Relaxed point defects in Ca2Ni2O5 (Pbam)

Each is one defect in a periodic cell, named by the atoms that it adds and removes. Nearby atoms may have rearranged, and its site needn't be the most stable one. Unless it was free, the lattice is the bulk crystal's, which may come from another functional.

One interstitial O atom (Ca16Ni16O41), relaxed in r2SCAN with the lattice free:
73
Lattice="-5.3602 -0.0046 -7.3379 5.3601 0.0045 -7.338 5.3516 -10.1941 0.0001" pbc="T T T"
O 5.055 -7.288 -12.982
Ni 3.956 -8.881 -12.88
Ni 1.408 -1.314 -12.819
O 5.395 -10.132 -12.68
O 2.71 -5.1 -12.642
O 3.659 -8.938 -11.019
Ca 6.334 -8.715 -11.019
Ca 3.874 -6.373 -11.019
O 0.949 -6.348 -11.019
O 4.495 -3.977 -11.019
Ca 1.474 -3.848 -11.019
O 1.173 -1.615 -11.019
Ca -1.144 -1.277 -11.019
O 5.395 -10.132 -9.358
O 2.71 -5.1 -9.396
Ni 3.956 -8.881 -9.158
Ni 1.285 -6.379 -9.156
Ni 6.662 -6.354 -9.169
Ni -1.24 -3.78 -9.153
Ni 4.103 -3.793 -9.201
O 3.044 -2.181 -9.176
Ni 1.408 -1.314 -9.219
O 5.055 -7.288 -9.056
O 2.354 -7.97 -9.006
O 7.739 -7.928 -9.036
O -0.331 -7.239 -8.989
O -2.3 -2.177 -9.036
O 0.344 -2.901 -8.911
O 3.942 -9.304 -7.354
Ca 6.365 -8.84 -7.392
Ca 3.657 -6.42 -7.384
O 6.635 -5.941 -7.356
O 4.067 -4.15 -7.374
Ca 7.101 -3.684 -7.394
Ca 4.414 -1.374 -7.399
O 1.498 -0.899 -7.376
O 9.302 -9.299 -7.346
Ca 1.005 -8.845 -7.308
Ca -1.703 -6.424 -7.316
O 1.275 -5.946 -7.344
O -1.293 -4.155 -7.326
Ca 1.741 -3.689 -7.306
Ca -0.946 -1.378 -7.301
O -3.862 -0.904 -7.323
O 5.704 -2.896 -5.788
O 7.714 -7.966 -5.694
O 2.379 -7.932 -5.663
O 5.029 -7.235 -5.711
O 3.06 -2.172 -5.664
Ni 4.006 -8.838 -5.583
O 0.345 -2.839 -5.618
Ni 1.302 -6.358 -5.531
Ni 6.645 -6.374 -5.543
Ni -1.257 -3.798 -5.498
Ni 4.121 -3.776 -5.546
O -2.316 -2.185 -5.524
Ni 1.464 -1.252 -5.55
O 5.413 -10.144 -5.332
O 2.687 -5.05 -5.318
O 2.934 -9.913 -3.681
Ca 6.61 -8.873 -3.681
O 3.826 -8.762 -3.681
O 0.981 -6.263 -3.681
Ca 3.888 -6.291 -3.681
O 4.452 -3.902 -3.681
Ca 1.559 -3.762 -3.681
Ca -0.901 -1.457 -3.681
O 1.745 -1.176 -3.681
O 5.413 -10.144 -2.03
O 2.687 -5.05 -2.044
Ni 4.006 -8.838 -1.778
Ni 1.464 -1.252 -1.812
O 0.345 -2.839 -1.744

One O vacancy (Ca24Ni24O59, net moment 1 μB), relaxed in r2SCAN:
107
Lattice="-10.545 0 0 0 0 11.0696 5.2725 10.1615 0" pbc="T T T"
O -1.718 0.895 0.008
Ca -9.487 1.314 0.001
Ca -1.581 3.729 0.047
O -6.384 6.03 0.019
Ca -3.808 6.269 0.049
O -0.838 6.304 0.041
Ca 4.334 8.791 0.036
O -3.632 9.126 -0.001
O 1.265 8.846 0.06
Ni -1.463 1.209 1.845
Ni -6.691 1.311 1.845
O -3.061 2.139 1.845
O -8.304 2.173 1.845
O -0.377 2.818 1.845
O -5.77 2.951 1.845
Ni -4.118 3.717 1.845
Ni 1.227 3.791 1.845
O -2.69 4.996 1.845
O 2.355 5.323 1.845
Ni -1.332 6.33 1.845
Ni -6.596 6.356 1.845
O -4.946 7.273 1.845
O -2.188 7.977 1.845
O 2.989 8.026 1.845
Ni -3.817 8.858 1.845
Ni 1.406 8.921 1.845
O -5.246 10.159 1.845
O -0.028 10.158 1.845
Ca -1.581 3.729 3.643
Ca -3.808 6.269 3.64
O -0.838 6.304 3.649
O 1.265 8.846 3.63
O -1.718 0.895 3.681
O -6.795 1.127 3.718
Ca -9.487 1.314 3.689
Ca -4.234 1.27 3.711
O -4.333 3.898 3.708
O 1.112 4.011 3.699
O -6.384 6.03 3.671
Ca 4.334 8.791 3.654
Ca -1.168 8.911 3.75
O -3.632 9.126 3.691
Ca -6.849 3.69 3.794
Ca 1.592 6.366 3.838
O -2.605 5.065 5.259
O -0.4 2.835 5.434
O -4.89 7.226 5.431
O 3.014 7.942 5.446
O -5.268 10.137 5.445
Ni -1.428 1.231 5.505
Ni 1.187 3.747 5.538
Ni -6.493 6.344 5.523
Ni -1.225 6.34 5.526
Ni -3.871 8.833 5.525
Ni 1.406 8.832 5.546
O -5.239 0 5.555
Ni -6.679 1.266 5.595
O -3.014 2.143 5.555
O -8.282 2.177 5.595
Ni -4.009 3.776 5.558
O -7.919 5.048 5.588
O -2.259 7.97 5.62
O -5.622 2.875 5.739
O 0.361 7.235 5.769
O -6.947 0.851 7.38
O -1.418 1.052 7.38
Ca -9.51 1.211 7.38
Ca -4.243 1.321 7.38
Ca -6.979 3.744 7.38
Ca -1.544 3.675 7.38
O 0.942 4.011 7.38
O -3.91 4.143 7.38
O -1.346 5.984 7.38
O -6.3 6.149 7.38
Ca 1.679 6.321 7.38
Ca -3.683 6.461 7.38
Ca -0.929 8.74 7.38
Ca 4.174 8.851 7.38
O -3.97 9.02 7.38
O 1.709 9.159 7.38
O -5.622 2.875 9.02
O 0.361 7.235 8.99
O -2.259 7.97 9.139
O -5.239 0 9.205
Ni -6.679 1.266 9.165
O -3.014 2.143 9.205
O -8.282 2.177 9.165
Ni 1.187 3.747 9.222
Ni -4.009 3.776 9.202
O -7.919 5.048 9.172
Ni -6.493 6.344 9.236
Ni -1.225 6.34 9.234
Ni -3.871 8.833 9.234
Ni 1.406 8.832 9.213
Ni -1.428 1.231 9.255
O -0.4 2.835 9.325
O -4.89 7.226 9.328
O 3.014 7.942 9.313
O -5.268 10.137 9.314
O -2.605 5.065 9.501
Ca 1.592 6.366 10.922
O -6.795 1.127 11.041
Ca -4.234 1.27 11.049
Ca -6.849 3.69 10.966
Ca -1.168 8.911 11.01
O -4.333 3.898 11.051
O 1.112 4.011 11.06
